Relaxed surfaces of AgCo2O4 (P2/m)

Miller indices refer to the conventional cell with roughly a = 4.9 Å, b = 2.8 Å, c = 6.3 Å, beta = 105.0°. A slab's termination, or an adsorbate's site, needn't be the most stable one. Unless it was free, the lattice is the bulk crystal's, which may come from another functional.

A (101) slab (3 Ag, 6 Co and 12 O atoms, net moment 4.8 μB), relaxed in RPBE with the first 13 atoms held:
21
Lattice="2.8858 0 0 0 9.1715 0 0 0 23.1399" pbc="T T F"
O 0 0.277 6.023
O 0 7.063 6.342
Co 1.443 8.24 6.303
O 1.443 2.17 7.724
Co 0 0.942 7.819
Ag 0 5.506 7.763
O 1.443 8.87 8.014
O 0 4.045 9.34
Co 1.443 2.778 9.506
O 0 1.511 9.671
O 1.443 5.823 11.101
Ag 0 0 11.201
Co 0 4.586 11.201
O 1.443 3.307 11.376
O 0 7.628 12.625
Co 1.443 6.386 12.885
O 0 5.155 13.015
Ag 1.443 1.914 13.083
O 1.443 0.325 14.543
Co 0 8.295 14.597
O 1.443 7.073 14.695

A (101) slab (3 Ag, 6 Co and 12 O atoms, net moment 4.8 μB), relaxed in RPBE with the first 13 atoms held:
21
Lattice="2.8858 0 0 0 9.1715 0 0 0 23.1399" pbc="T T F"
O 1.443 7.093 5.95
O 1.443 0.345 6.133
Co 0 8.315 6.063
Ag 1.443 1.941 7.6
O 0 5.145 7.619
Co 1.443 6.381 7.756
O 0 7.623 8.022
O 1.443 3.348 9.34
Ag 0 0 9.439
Co 0 4.586 9.439
O 1.443 5.823 9.539
O 0 1.511 10.969
Co 1.443 2.778 11.134
O 0 4.035 11.319
O 1.443 8.867 12.626
Co 0 0.939 12.821
O 1.443 2.166 12.915
Ag 0 5.502 12.885
O 0 7.062 14.301
Co 1.443 8.239 14.338
O 0 0.276 14.617
